Crystal record: W2O2Cl3F3 (Pm)

W2O2Cl3F3 was built from WOF3 (Cmcm; itself a constructed crystal) by replacing 50% of the F by Cl in an ordered pattern.

Structure relaxed by r2SCAN+rVV10 in our DFT code. Also run on that structure: the hybrid HSE06 (our DFT code). Relaxed separately: rVV10 (our DFT code) and optPBE-vdW (VASP).

Computing times, on virtual CPUs of a shared AMD EPYC server
Method | k-points | One run
r2SCAN+rVV10 (our DFT code) | 8×8×6 | 2.6 min on 2 CPUs
rVV10 (our DFT code) | 8×8×6 | 2.2 min on 1 CPU
optPBE-vdW (VASP) | 8×8×6 | not given
r2SCAN (our DFT code) | 8×8×6 | 2.5 min on 1 CPU
HSE06 (our DFT code) | 8×8×6 | 2.4 min on 8 CPUs
One run is the wall time to compute the 10-atom cell from scratch, at fixed geometry with those k-points, plus any analysis of its bands, orbitals and charges, which differs between methods.

An atom moved by 1.0 Å as the cell relaxed, so its bonds may not be those that it was built with. The cell's proportions changed by 56% as it relaxed. HSE06 tends to make a metal's bands too wide and its moments too large, so a GGA is often nearer to measurement. optPBE-vdW is a nonlocal van der Waals functional whose exchange was fitted to molecular dimers. The density of states is a broadened average over interpolated bands, and can be 20% or more from the value at the Fermi level itself.

The crystal is monoclinic (Pm). Its primitive cell in extended XYZ format, in Å:
10
Lattice="0 -2.6247 6.6259 0 2.8721 6.7179 -5.4989 0 0" pbc="T T T"
O -0.004 0.253 13.218
O -2.746 0.253 13.218
F -0.002 0.118 6.699
F -2.747 0.118 6.699
F -1.375 -0.95 4.806
Cl -1.375 -1.303 8.886
Cl -4.124 1.28 4.383
Cl -4.124 1.475 8.909
W -1.375 -1.407 6.615
W -4.124 1.647 6.63

Formation energy (eV/atom): r2SCAN+rVV10 gives −2.032, rVV10 gives −1.992, optPBE-vdW gives −2.009
Volume per atom (Å³): r2SCAN+rVV10 gives 20.16, rVV10 gives 20.16, optPBE-vdW gives 20.63
Bulk modulus (GPa): rVV10 gives 39
Density of states within 0.4 eV of E_F (states/eV per atom): r2SCAN+rVV10 gives 0.61, HSE06 gives 0.51, rVV10 gives 0.62, optPBE-vdW gives 0.63
Shear modulus (GPa): rVV10 gives 22

It has no band gap in r2SCAN+rVV10, and the states at the Fermi level are mainly W d and Cl p. It has none in HSE06 either.

At 0 K, r2SCAN+rVV10 finds no imaginary vibration at the zone centre.